Relaxed structures from a DFT study of S on C's site at the Si core of the basal 30° Shockley partial in SiC (P63mc)

They can include metastable forms and reference structures, such as a clean host or a free molecule. Learned potentials proposed many of the starting structures, and made any amorphous part.

The defect in the dipole's cell (C447SSi448), relaxed in r2SCAN:
896
Lattice="19.1785 -20.1684 -0.681 18.2296 20.1684 0.7312 0 0 12.3107" pbc="T T T"
Si 11.866 0.266 0.043
C 19.035 -2.834 0.145
Si 20.796 -2.198 0.113
C 15.388 -0.329 0.079
C 17.276 -17.956 0.203
Si 20.838 -17.332 0.202
C 20.886 -5.354 0.225
Si 19.093 -4.729 0.215
C 24.403 -2.804 0.152
Si 15.481 -2.218 0.185
C 15.555 -15.434 0.29
C 20.888 -15.442 0.252
Si 19.114 -14.809 0.263
C 19.14 -12.914 0.29
C 24.501 -12.927 0.313
Si 15.584 -12.289 0.324
Si 20.924 -12.29 0.29
C 15.591 -10.405 0.322
C 20.929 -10.399 0.297
Si 17.366 -9.773 0.297
Si 22.71 -9.764 0.317
C 17.357 -7.88 0.275
C 22.7 -7.861 0.306
Si 15.578 -7.262 0.291
Si 20.91 -7.245 0.272
C 15.555 -5.376 0.263
Si 13.776 -4.756 0.305
Si 24.463 -4.706 0.255
C 13.734 -2.863 0.27
Si 10.248 -2.318 0.335
Si 26.11 -2.067 0.334
C 13.806 -12.905 0.363
C 10.257 -10.393 0.425
C 26.287 -10.405 0.384
Si 12.036 -9.776 0.373
C 12.032 -7.894 0.352
Si 10.253 -7.286 0.415
Si 26.278 -7.24 0.397
C 10.248 -5.415 0.419
C 26.273 -5.32 0.364
Si 28.072 -9.773 0.456
C 28.069 -7.86 0.483
Si 8.479 -4.785 0.495
C 8.486 -2.907 0.536
C 31.704 -5.359 0.624
Si 29.936 -4.712 0.58
Si 8.668 0.248 0.592
C 3.227 -2.845 0.675
C 30.078 -2.824 0.735
Si 5.003 -2.221 0.656
Si 31.851 -2.194 0.766
C 5.078 -0.327 0.753
Si 3.33 0.313 0.784
C 31.915 -0.296 0.872
Si 35.436 0.322 0.856
C 3.428 2.203 0.879
Si 7.051 2.788 0.94
Si 30.182 0.358 0.952
C 8.848 2.116 0.99
C 30.215 2.248 1.04
Si 33.746 2.846 0.972
C 7.09 4.686 0.997
Si 5.303 5.338 0.966
Si 7.111 7.859 1.041
Si 28.487 2.968 1.144
Si 10.697 5.298 1.123
Si 32.02 5.374 1.072
C 10.69 7.213 1.126
C 28.492 4.823 1.161
Si 26.712 5.419 1.234
C 26.709 7.296 1.227
Si 12.474 7.852 1.209
Si 28.488 7.903 1.169
C 12.469 9.751 1.223
Si 24.928 10.398 1.226
C 24.931 12.279 1.223
C 24.994 2.261 1.306
C 12.496 4.685 1.258
C 23.18 4.754 1.315
Si 16.075 5.35 1.325
Si 21.402 5.374 1.336
C 16.053 7.246 1.285
C 21.384 7.265 1.307
Si 17.829 7.876 1.305
Si 23.155 7.896 1.281
C 17.821 9.764 1.296
C 23.151 9.775 1.265
Si 14.255 10.388 1.268
Si 19.6 10.398 1.294
C 14.267 12.287 1.294
C 19.611 12.291 1.305
Si 12.49 12.918 1.264
Si 17.837 12.914 1.317
Si 23.162 12.908 1.271
C 23.179 14.791 1.304
Si 21.417 15.431 1.344
Si 25.06 0.375 1.432
C 14.337 2.191 1.417
C 19.7 2.217 1.416
Si 12.521 2.787 1.351
Si 17.912 2.838 1.418
Si 23.216 2.869 1.36
C 17.863 4.727 1.354
C 17.868 14.803 1.353
Si 16.099 15.436 1.359
C 16.16 17.333 1.43
Si 17.942 17.963 1.436
C 23.334 -0.295 1.506
Si 19.795 0.323 1.519
C 18.016 19.859 1.509
C 18.049 -0.32 1.562
Si 14.445 0.299 1.593
C 19.936 -17.958 1.729
Si 18.172 -17.328 1.749
C 16.381 -2.846 1.722
C 21.71 -2.823 1.674
Si 18.135 -2.21 1.671
Si 23.472 -2.182 1.673
C 12.658 -0.351 1.69
C 18.217 -15.439 1.798
Si 16.448 -14.806 1.828
Si 21.793 -14.815 1.8
C 21.818 -12.916 1.827
Si 18.251 -12.291 1.833
Si 23.605 -12.295 1.849
C 18.257 -10.403 1.835
Si 20.035 -9.769 1.832
C 14.691 -7.882 1.84
C 20.024 -7.873 1.812
Si 18.241 -7.254 1.806
Si 23.591 -7.233 1.85
C 18.215 -5.366 1.766
C 23.576 -5.335 1.798
Si 16.432 -4.74 1.782
Si 21.771 -4.72 1.756
C 27.225 -2.718 1.819
Si 12.822 -2.234 1.802
C 16.471 -12.913 1.855
Si 12.924 -12.277 1.913
C 12.927 -10.399 1.904
C 23.607 -10.398 1.864
Si 14.701 -9.773 1.863
Si 25.39 -9.766 1.915
C 25.381 -7.856 1.922
Si 12.911 -7.267 1.878
C 12.89 -5.381 1.861
Si 11.111 -4.759 1.94
Si 27.205 -4.657 1.9
C 11.063 -2.832 1.948
Si 9.365 -9.776 1.972
C 9.363 -7.9 1.96
Si 7.591 -7.277 2.021
Si 28.972 -7.224 2.043
C 7.6 -5.402 2.045
C 28.987 -5.314 2.067
Si 5.842 -4.75 2.108
Si 7.667 -2.259 2.118
Si 32.61 -4.726 2.191
C 5.88 -2.856 2.168
Si 2.359 -2.208 2.227
Si 29.093 -2.158 2.2
C 7.828 -0.367 2.196
C 32.696 -2.831 2.294
Si 34.474 -2.202 2.307
C 2.428 -0.313 2.302
Si 0.676 0.32 2.329
Si 6.029 0.288 2.281
C 34.543 -0.305 2.39
Si 32.787 0.333 2.432
Si 27.644 0.546 2.354
C 6.127 2.176 2.448
Si 4.346 2.821 2.434
C 29.288 -0.29 2.481
C 32.855 2.222 2.511
C 4.395 4.714 2.49
Si 9.78 2.728 2.62
Si 31.101 2.865 2.58
C 9.791 4.647 2.626
C 31.129 4.752 2.619
Si 8.001 5.31 2.561
C 8.008 7.222 2.585
C 27.62 2.365 2.703
Si 29.372 5.417 2.693
C 29.377 7.294 2.701
Si 9.793 7.849 2.655
C 9.789 9.755 2.684
Si 25.851 2.922 2.817
C 25.828 4.793 2.791
Si 13.394 5.33 2.799
Si 24.054 5.398 2.838
C 13.376 7.231 2.763
C 18.721 7.255 2.85
C 24.044 7.282 2.817
Si 15.155 7.866 2.813
Si 20.494 7.885 2.844
Si 25.819 7.903 2.773
C 15.148 9.758 2.813
C 20.488 9.77 2.831
C 25.816 9.776 2.756
Si 11.573 10.392 2.753
Si 16.93 10.393 2.834
Si 22.265 10.402 2.809
C 11.576 12.301 2.784
C 22.273 12.289 2.813
Si 15.165 12.913 2.844
Si 20.502 12.914 2.844
C 11.605 2.137 2.894
C 22.349 2.232 2.916
Si 15.235 2.825 2.944
Si 20.569 2.85 2.941
C 15.189 4.714 2.865
C 20.524 4.737 2.887
Si 18.743 5.362 2.886
C 16.942 12.289 2.851
C 15.2 14.804 2.884
C 20.526 14.8 2.879
Si 18.761 15.435 2.902
C 26.049 -0.248 2.972
Si 22.432 0.338 3.028
C 17.031 2.207 2.966
C 18.81 17.329 2.964
C 15.395 -0.334 3.122
C 20.686 -0.31 3.074
Si 17.139 0.312 3.076
C 19.032 -2.834 3.222
C 24.438 -2.789 3.231
Si 15.479 -2.222 3.248
Si 20.792 -2.198 3.192
C 17.277 -17.956 3.282
Si 20.84 -17.332 3.278
C 20.89 -15.442 3.33
Si 19.115 -14.809 3.341
Si 20.91 -7.246 3.349
C 15.555 -5.377 3.336
C 20.884 -5.355 3.301
Si 19.093 -4.73 3.292
Si 24.473 -4.693 3.336
C 13.733 -2.867 3.326
Si 26.233 -2.119 3.286
Si 11.788 0.255 3.291
C 15.555 -15.434 3.369
C 13.806 -12.904 3.442
C 19.14 -12.914 3.368
C 24.499 -12.923 3.39
Si 15.585 -12.289 3.401
Si 20.924 -12.291 3.367
C 15.59 -10.405 3.396
C 20.929 -10.4 3.374
Si 12.036 -9.775 3.449
Si 17.366 -9.773 3.374
Si 22.71 -9.765 3.395
C 12.032 -7.894 3.429
C 17.356 -7.881 3.35
C 22.697 -7.864 3.382
Si 15.578 -7.262 3.368
C 26.282 -5.296 3.425
Si 13.777 -4.759 3.377
C 10.257 -10.391 3.503
C 26.288 -10.404 3.462
Si 28.071 -9.766 3.532
Si 10.253 -7.288 3.483
Si 26.284 -7.21 3.467
C 10.247 -5.417 3.489
C 28.067 -7.852 3.559
Si 8.477 -4.791 3.584
C 8.474 -2.918 3.647
Si 10.227 -2.316 3.596
C 31.685 -5.349 3.698
Si 29.906 -4.698 3.651
C 3.229 -2.844 3.748
C 29.957 -2.804 3.749
Si 5.006 -2.221 3.725
Si 31.774 -2.188 3.818
C 5.088 -0.326 3.796
Si 3.335 0.313 3.842
Si 8.594 0.263 3.842
Si 35.437 0.322 3.937
C 31.874 -0.293 3.958
Si 30.115 0.351 4.032
C 3.432 2.203 3.954
Si 7.037 2.804 4.025
Si 5.3 5.343 4.044
C 8.813 2.14 4.086
C 30.208 2.24 4.12
Si 33.746 2.847 4.053
C 7.083 4.696 4.077
Si 7.111 7.86 4.119
C 10.216 -0.507 4.158
Si 28.476 2.927 4.229
C 28.487 4.802 4.242
Si 10.699 5.298 4.197
Si 32.021 5.374 4.151
C 10.691 7.213 4.202
Si 28.488 7.906 4.248
C 12.502 4.689 4.329
Si 26.714 5.418 4.313
C 26.71 7.296 4.305
Si 12.474 7.854 4.286
C 12.467 9.755 4.3
C 23.151 9.776 4.342
Si 14.252 10.391 4.346
Si 24.928 10.399 4.303
C 24.932 12.281 4.299
Si 12.479 12.925 4.34
Si 23.163 12.908 4.347
C 24.991 2.266 4.373
Si 12.535 2.797 4.423
Si 23.217 2.87 4.432
C 17.861 4.726 4.432
C 23.179 4.756 4.391
Si 16.073 5.349 4.404
Si 21.401 5.375 4.413
C 16.052 7.245 4.363
C 21.384 7.266 4.384
Si 17.828 7.876 4.383
Si 23.154 7.897 4.358
C 17.821 9.765 4.374
Si 19.6 10.399 4.372
C 14.26 12.291 4.371
C 19.611 12.291 4.383
Si 17.836 12.914 4.395
C 17.867 14.803 4.432
C 23.18 14.791 4.377
Si 16.098 15.437 4.438
Si 21.418 15.431 4.42
Si 25.101 0.376 4.477
C 14.354 2.192 4.489
C 19.695 2.217 4.493
Si 17.908 2.837 4.496
C 16.162 17.332 4.514
Si 17.943 17.964 4.518
C 18.027 -0.319 4.64
C 23.349 -0.287 4.563
Si 19.781 0.322 4.595
C 18.016 19.86 4.59
C 21.708 -2.82 4.741
Si 18.121 -2.209 4.745
Si 23.48 -2.177 4.727
C 12.843 -0.366 4.746
Si 14.531 0.298 4.655
C 19.939 -17.959 4.806
Si 18.173 -17.329 4.827
C 18.21 -5.366 4.842
Si 21.77 -4.717 4.83
C 16.366 -2.843 4.798
C 18.218 -15.439 4.876
Si 16.448 -14.805 4.906
Si 21.79 -14.811 4.878
C 16.47 -12.912 4.932
C 21.817 -12.914 4.905
Si 18.251 -12.29 4.911
Si 23.605 -12.294 4.927
C 18.256 -10.403 4.913
C 23.608 -10.397 4.941
Si 14.705 -9.778 4.941
Si 20.034 -9.77 4.909
C 14.702 -7.895 4.918
C 20.021 -7.874 4.889
Si 18.238 -7.254 4.883
Si 23.59 -7.232 4.923
C 12.924 -5.42 4.939
C 23.57 -5.338 4.868
Si 16.426 -4.738 4.859
C 27.19 -2.727 4.893
Si 12.868 -2.261 4.876
Si 12.924 -12.275 4.99
C 12.927 -10.398 4.981
Si 25.392 -9.759 4.989
C 9.366 -7.892 5.038
C 25.383 -7.846 4.992
Si 12.928 -7.287 4.956
Si 11.151 -4.838 5.015
Si 27.186 -4.656 4.983
C 11.164 -3.009 5.018
Si 9.366 -9.772 5.051
Si 7.59 -7.279 5.101
Si 28.966 -7.221 5.121
C 7.592 -5.406 5.126
C 28.973 -5.318 5.146
Si 5.833 -4.756 5.187
C 5.848 -2.87 5.248
Si 7.604 -2.251 5.201
Si 32.594 -4.722 5.262
C 32.65 -2.828 5.347
Si 2.367 -2.208 5.305
Si 29.024 -2.151 5.269
C 7.616 -0.357 5.297
Si 34.449 -2.201 5.373
C 2.447 -0.312 5.379
Si 0.685 0.319 5.406
Si 5.932 0.304 5.372
C 29.168 -0.266 5.537
C 34.536 -0.306 5.462
Si 32.781 0.33 5.497
C 6.103 2.19 5.528
Si 4.336 2.833 5.514
C 32.852 2.22 5.587
C 4.389 4.721 5.568
Si 8.003 5.311 5.637
Si 9.799 2.741 5.687
Si 31.098 2.86 5.652
C 9.796 4.654 5.703
C 31.128 4.75 5.695
C 8.009 7.223 5.663
Si 9.793 7.851 5.732
C 27.587 2.373 5.774
Si 29.372 5.419 5.762
C 13.374 7.23 5.842
C 29.377 7.295 5.775
Si 25.818 7.904 5.85
C 9.787 9.758 5.761
C 25.817 9.779 5.834
Si 11.571 10.395 5.83
C 10.244 -0.516 5.898
Si 25.832 2.937 5.883
C 15.187 4.714 5.946
C 25.821 4.803 5.868
Si 13.392 5.327 5.88
Si 24.049 5.403 5.915
C 18.721 7.256 5.927
C 24.042 7.286 5.894
Si 15.154 7.866 5.891
Si 20.493 7.886 5.922
C 15.146 9.759 5.89
C 20.489 9.771 5.908
Si 16.929 10.394 5.911
Si 22.265 10.403 5.887
C 11.571 12.303 5.862
C 16.938 12.29 5.928
C 22.274 12.291 5.891
Si 15.159 12.916 5.92
Si 20.502 12.915 5.922
C 25.935 -0.269 6.021
C 11.636 2.155 5.953
C 17.03 2.207 6.049
C 22.348 2.234 5.989
Si 15.231 2.824 6.025
Si 20.569 2.85 6.016
C 20.524 4.738 5.963
Si 18.742 5.362 5.962
C 15.19 14.807 5.959
C 20.528 14.801 5.956
Si 18.762 15.436 5.979
C 18.816 17.33 6.042
C 20.685 -0.31 6.142
Si 22.432 0.34 6.086
Si 27.589 0.554 6.137
C 15.387 -0.329 6.234
Si 11.867 0.266 6.198
Si 17.136 0.312 6.175
C 19.02 -2.835 6.289
C 24.387 -2.805 6.295
Si 15.48 -2.219 6.339
Si 20.776 -2.199 6.253
Si 26.166 -2.129 6.32
C 17.275 -17.956 6.358
Si 20.839 -17.332 6.358
C 15.554 -15.434 6.445
C 20.889 -15.441 6.408
Si 19.115 -14.809 6.419
C 19.14 -12.914 6.445
Si 20.924 -12.29 6.445
C 17.357 -7.88 6.43
Si 15.578 -7.262 6.447
Si 20.908 -7.246 6.423
C 15.555 -5.376 6.417
C 20.879 -5.357 6.373
Si 19.089 -4.73 6.366
Si 24.454 -4.701 6.409
C 13.734 -2.863 6.425
C 13.806 -12.904 6.519
C 24.501 -12.926 6.468
Si 15.584 -12.289 6.479
C 15.59 -10.405 6.477
C 20.928 -10.4 6.452
C 26.287 -10.403 6.537
Si 12.036 -9.776 6.528
Si 17.366 -9.773 6.452
Si 22.708 -9.765 6.471
C 12.032 -7.894 6.508
C 22.695 -7.865 6.456
Si 26.277 -7.208 6.542
C 26.266 -5.297 6.51
Si 13.776 -4.756 6.461
Si 10.248 -2.318 6.491
C 10.257 -10.392 6.58
Si 28.069 -9.764 6.609
C 28.062 -7.85 6.639
Si 10.253 -7.286 6.57
C 10.249 -5.415 6.574
Si 8.48 -4.785 6.651
Si 29.897 -4.697 6.722
C 8.487 -2.907 6.692
Si 8.668 0.248 6.748
C 31.679 -5.348 6.775
C 3.229 -2.845 6.831
C 29.933 -2.802 6.82
Si 5.004 -2.221 6.811
Si 31.758 -2.194 6.889
C 5.079 -0.327 6.909
Si 3.331 0.313 6.94
C 31.881 -0.298 7.02
Si 35.431 0.322 7.009
C 3.429 2.204 7.034
Si 30.138 0.337 7.092
C 8.848 2.116 7.145
Si 7.051 2.788 7.096
Si 33.744 2.846 7.127
Si 5.304 5.339 7.121
C 30.2 2.238 7.191
C 7.09 4.686 7.153
Si 32.019 5.374 7.227
Si 7.111 7.861 7.195
Si 28.477 2.967 7.297
C 28.489 4.824 7.317
Si 10.697 5.298 7.278
C 10.69 7.214 7.281
Si 28.488 7.903 7.325
C 24.98 2.275 7.445
C 12.496 4.685 7.413
Si 26.709 5.421 7.389
C 16.053 7.246 7.44
C 26.708 7.297 7.383
Si 12.473 7.855 7.364
Si 23.153 7.897 7.436
C 12.466 9.756 7.377
C 23.151 9.776 7.42
Si 14.251 10.391 7.423
Si 19.6 10.399 7.45
Si 24.928 10.398 7.382
C 14.258 12.292 7.449
C 24.932 12.279 7.378
Si 12.476 12.926 7.417
Si 23.163 12.908 7.427
Si 25.034 0.386 7.542
Si 12.522 2.787 7.507
Si 23.209 2.877 7.509
C 17.862 4.727 7.509
C 23.175 4.76 7.469
Si 16.075 5.351 7.481
Si 21.399 5.377 7.491
C 21.382 7.267 7.462
Si 17.828 7.877 7.46
C 17.821 9.765 7.451
C 19.61 12.292 7.459
Si 17.835 12.915 7.472
C 17.864 14.804 7.507
C 23.18 14.791 7.46
Si 16.093 15.437 7.512
Si 21.418 15.431 7.5
C 23.312 -0.294 7.646
C 14.337 2.191 7.573
C 19.7 2.218 7.571
Si 17.912 2.838 7.574
C 16.151 17.333 7.579
Si 17.937 17.964 7.588
C 18.048 -0.321 7.717
Si 14.447 0.299 7.749
Si 19.794 0.322 7.672
C 18.013 19.86 7.663
C 21.663 -2.825 7.806
Si 18.132 -2.21 7.824
Si 23.414 -2.186 7.771
C 12.659 -0.351 7.845
C 19.936 -17.958 7.883
Si 18.171 -17.328 7.903
C 18.215 -5.365 7.921
C 23.557 -5.344 7.944
Si 16.432 -4.739 7.937
Si 21.757 -4.719 7.903
C 16.38 -2.846 7.877
C 27.168 -2.718 7.943
C 18.217 -15.439 7.953
Si 16.448 -14.805 7.983
Si 21.793 -14.815 7.955
C 16.471 -12.913 8.01
C 21.818 -12.916 7.983
Si 18.251 -12.29 7.989
Si 23.604 -12.295 8.004
C 18.257 -10.402 7.99
C 23.605 -10.398 8.018
Si 14.701 -9.772 8.018
Si 20.035 -9.768 7.987
C 14.692 -7.882 7.996
C 20.024 -7.873 7.967
Si 12.911 -7.267 8.034
Si 18.241 -7.253 7.961
Si 23.584 -7.235 7.997
C 12.891 -5.38 8.017
Si 12.823 -2.234 7.958
Si 12.924 -12.277 8.068
C 12.926 -10.399 8.059
Si 9.365 -9.776 8.128
Si 25.389 -9.765 8.064
C 9.363 -7.9 8.115
C 25.375 -7.854 8.064
Si 11.112 -4.759 8.096
Si 27.183 -4.649 8.056
C 11.064 -2.832 8.104
Si 7.591 -7.277 8.177
Si 28.967 -7.218 8.197
C 7.6 -5.402 8.201
C 28.974 -5.311 8.225
Si 5.842 -4.75 8.264
Si 32.596 -4.724 8.339
C 5.88 -2.856 8.324
Si 7.667 -2.259 8.274
C 32.66 -2.828 8.415
Si 2.357 -2.208 8.381
Si 29.038 -2.171 8.376
Si 34.453 -2.202 8.444
C 7.829 -0.367 8.352
Si 6.029 0.288 8.436
C 2.427 -0.313 8.457
C 34.533 -0.305 8.538
Si 0.675 0.32 8.482
Si 27.624 0.548 8.489
C 29.258 -0.296 8.649
Si 32.775 0.332 8.576
C 6.128 2.176 8.603
Si 4.346 2.821 8.589
C 4.395 4.714 8.645
C 32.849 2.221 8.661
Si 31.095 2.863 8.726
Si 8.001 5.31 8.716
C 8.008 7.223 8.74
Si 9.78 2.728 8.775
C 9.791 4.647 8.781
C 31.127 4.75 8.772
Si 29.37 5.415 8.848
Si 9.793 7.851 8.809
C 9.787 9.758 8.837
C 27.609 2.364 8.857
C 25.824 4.791 8.945
C 13.376 7.231 8.917
C 29.376 7.293 8.856
Si 25.818 7.903 8.929
C 25.816 9.776 8.912
Si 11.571 10.395 8.908
C 11.572 12.304 8.942
C 11.605 2.137 9.049
Si 25.841 2.918 8.965
C 15.189 4.714 9.02
C 20.524 4.737 9.042
Si 13.394 5.33 8.954
Si 18.742 5.362 9.041
Si 24.051 5.399 8.992
C 18.721 7.255 9.005
C 24.043 7.282 8.972
Si 15.155 7.867 8.967
Si 20.493 7.885 9
C 15.147 9.759 8.967
C 20.488 9.77 8.986
Si 16.929 10.394 8.988
Si 22.264 10.402 8.965
C 16.939 12.29 9.005
C 22.272 12.29 8.968
Si 15.161 12.915 8.997
Si 20.501 12.914 8.999
C 15.191 14.806 9.035
C 20.525 14.801 9.033
Si 25.965 -2.035 9.146
C 25.993 -0.192 9.083
C 17.033 2.207 9.123
C 22.351 2.233 9.071
Si 15.235 2.825 9.1
Si 20.57 2.85 9.096
Si 18.759 15.435 9.055
C 18.808 17.329 9.116
C 20.685 -0.309 9.23
Si 17.142 0.311 9.233
Si 22.429 0.339 9.176
C 24.3 -2.808 9.327
Si 20.785 -2.198 9.342
C 15.397 -0.334 9.279
C 17.275 -17.956 9.434
Si 20.84 -17.332 9.433
Si 19.09 -4.729 9.448
C 19.027 -2.834 9.379
Si 15.482 -2.222 9.405
Si 11.789 0.255 9.447
C 15.555 -15.434 9.522
C 20.889 -15.442 9.485
Si 19.115 -14.809 9.496
C 19.14 -12.914 9.523
C 24.499 -12.923 9.546
Si 20.924 -12.29 9.522
C 20.929 -10.399 9.53
Si 17.366 -9.773 9.529
C 17.357 -7.88 9.507
C 22.697 -7.863 9.538
Si 15.579 -7.262 9.524
Si 20.909 -7.244 9.504
C 15.557 -5.377 9.493
C 20.881 -5.353 9.457
Si 13.778 -4.758 9.533
Si 24.44 -4.703 9.475
C 13.736 -2.867 9.482
C 13.806 -12.905 9.596
Si 15.585 -12.289 9.555
C 15.591 -10.405 9.552
C 26.286 -10.404 9.615
Si 12.036 -9.776 9.604
Si 22.709 -9.765 9.55
C 12.032 -7.894 9.585
Si 10.253 -7.288 9.638
Si 26.27 -7.235 9.609
C 10.247 -5.417 9.645
C 26.256 -5.315 9.574
C 10.256 -10.391 9.658
Si 28.07 -9.77 9.685
C 28.064 -7.854 9.715
Si 8.477 -4.791 9.74
Si 29.915 -4.706 9.801
C 8.474 -2.918 9.802
Si 10.227 -2.316 9.751
C 31.692 -5.353 9.856
C 3.228 -2.844 9.902
C 30.007 -2.808 9.913
Si 5.005 -2.221 9.88
Si 31.805 -2.188 9.967
C 5.087 -0.326 9.951
Si 3.334 0.313 9.996
Si 8.594 0.263 9.997
C 31.881 -0.291 10.11
Si 35.434 0.322 10.086
C 3.431 2.203 10.109
Si 30.124 0.36 10.178
C 8.813 2.14 10.242
Si 7.037 2.804 10.181
Si 33.745 2.846 10.203
C 7.082 4.696 10.232
Si 5.3 5.343 10.2
C 10.216 -0.507 10.313
C 30.208 2.243 10.27
Si 32.02 5.374 10.303
Si 7.111 7.859 10.273
Si 28.473 2.922 10.38
C 28.485 4.798 10.397
Si 10.699 5.298 10.352
C 10.691 7.213 10.357
Si 12.474 7.852 10.44
Si 28.487 7.905 10.403
C 24.992 2.264 10.534
C 12.502 4.689 10.484
C 23.18 4.755 10.547
Si 26.712 5.413 10.467
C 16.052 7.245 10.518
C 21.384 7.265 10.54
C 26.709 7.292 10.46
Si 17.828 7.876 10.538
Si 23.154 7.896 10.514
C 12.468 9.752 10.453
C 17.821 9.764 10.528
C 23.151 9.776 10.498
Si 14.254 10.389 10.501
Si 19.6 10.399 10.527
Si 24.928 10.399 10.458
C 14.263 12.289 10.526
C 19.61 12.291 10.538
C 24.932 12.28 10.454
Si 12.484 12.922 10.494
Si 17.836 12.914 10.55
Si 23.163 12.908 10.502
C 23.179 14.791 10.532
Si 25.095 0.374 10.632
C 14.354 2.192 10.645
Si 12.535 2.797 10.578
Si 23.218 2.869 10.59
C 17.862 4.726 10.587
Si 16.074 5.349 10.559
Si 21.402 5.374 10.569
C 17.865 14.803 10.585
Si 16.096 15.436 10.589
Si 21.417 15.431 10.575
C 23.35 -0.289 10.721
C 19.698 2.216 10.651
Si 17.91 2.836 10.652
C 16.154 17.332 10.655
Si 17.938 17.963 10.665
C 18.014 19.859 10.742
C 18.032 -0.319 10.799
Si 14.532 0.298 10.811
Si 19.786 0.321 10.755
C 21.703 -2.818 10.903
S 27.26 -2.688 10.948
Si 18.128 -2.209 10.906
Si 23.465 -2.172 10.878
C 12.844 -0.366 10.901
C 19.938 -17.96 10.961
Si 18.172 -17.329 10.981
C 18.218 -15.44 11.031
Si 21.79 -14.811 11.033
C 20.023 -7.872 11.046
Si 18.24 -7.253 11.04
C 18.212 -5.364 11.001
C 23.567 -5.331 11.028
Si 16.428 -4.738 11.017
Si 21.765 -4.715 10.987
C 16.371 -2.842 10.957
Si 12.868 -2.261 11.031
Si 16.448 -14.806 11.061
C 16.47 -12.912 11.088
C 21.816 -12.914 11.061
Si 12.924 -12.276 11.145
Si 18.251 -12.29 11.066
Si 23.604 -12.295 11.083
C 12.927 -10.398 11.137
C 18.257 -10.402 11.068
C 23.606 -10.398 11.097
Si 14.705 -9.778 11.096
Si 20.035 -9.768 11.065
Si 25.389 -9.766 11.145
C 14.702 -7.895 11.073
C 25.381 -7.853 11.149
Si 12.928 -7.287 11.111
Si 23.589 -7.232 11.079
C 12.924 -5.42 11.094
Si 27.207 -4.884 11.134
Si 9.366 -9.772 11.206
C 9.366 -7.892 11.193
Si 11.152 -4.838 11.17
C 11.164 -3.009 11.173
Si 7.59 -7.279 11.256
Si 28.987 -7.251 11.275
C 7.592 -5.406 11.281
C 29.01 -5.344 11.308
Si 5.832 -4.756 11.342
Si 32.608 -4.726 11.419
C 5.847 -2.87 11.403
Si 7.603 -2.251 11.356
C 32.684 -2.829 11.505
Si 2.365 -2.209 11.458
Si 34.469 -2.203 11.527
Si 29.352 -2.117 11.527
C 7.616 -0.357 11.452
C 2.446 -0.313 11.533
Si 5.931 0.304 11.527
C 34.545 -0.306 11.615
Si 0.684 0.318 11.56
Si 32.793 0.333 11.648
C 29.229 -0.255 11.72
C 6.103 2.19 11.683
C 32.855 2.222 11.74
Si 4.335 2.832 11.669
C 4.389 4.721 11.723
Si 9.799 2.741 11.842
Si 31.103 2.864 11.803
C 31.129 4.751 11.849
Si 8.003 5.311 11.793
C 8.008 7.223 11.818
C 27.599 2.358 11.933
C 9.796 4.654 11.858
Si 29.372 5.418 11.916
C 29.377 7.294 11.93
Si 9.794 7.849 11.887
C 9.79 9.756 11.915
Si 25.84 2.925 12.044
C 25.824 4.793 12.026
Si 13.392 5.327 12.035
C 13.374 7.229 11.996
C 24.043 7.282 12.05
Si 15.155 7.865 12.046
Si 25.819 7.903 12.005
C 15.147 9.757 12.045
C 25.817 9.778 11.989
Si 11.577 10.386 11.986
Si 22.265 10.402 12.042
C 11.586 12.291 12.019
C 22.274 12.291 12.046
C 10.243 -0.516 12.053
C 11.636 2.155 12.108
C 22.355 2.231 12.15
C 15.187 4.713 12.101
C 20.526 4.736 12.119
Si 18.744 5.361 12.118
Si 24.052 5.399 12.071
C 18.722 7.255 12.082
Si 20.494 7.885 12.077
C 20.489 9.77 12.064
Si 16.93 10.393 12.066
C 16.942 12.288 12.084
Si 15.165 12.913 12.075
Si 20.502 12.915 12.077
C 15.199 14.803 12.114
C 20.527 14.802 12.111
Si 18.761 15.436 12.133
C 25.947 -0.263 12.187
C 17.03 2.207 12.204
Si 15.231 2.824 12.181
Si 20.572 2.848 12.174
C 18.812 17.331 12.194
C 20.696 -0.309 12.305
Si 17.137 0.313 12.331
Si 22.444 0.338 12.251
Si 27.613 0.54 12.309
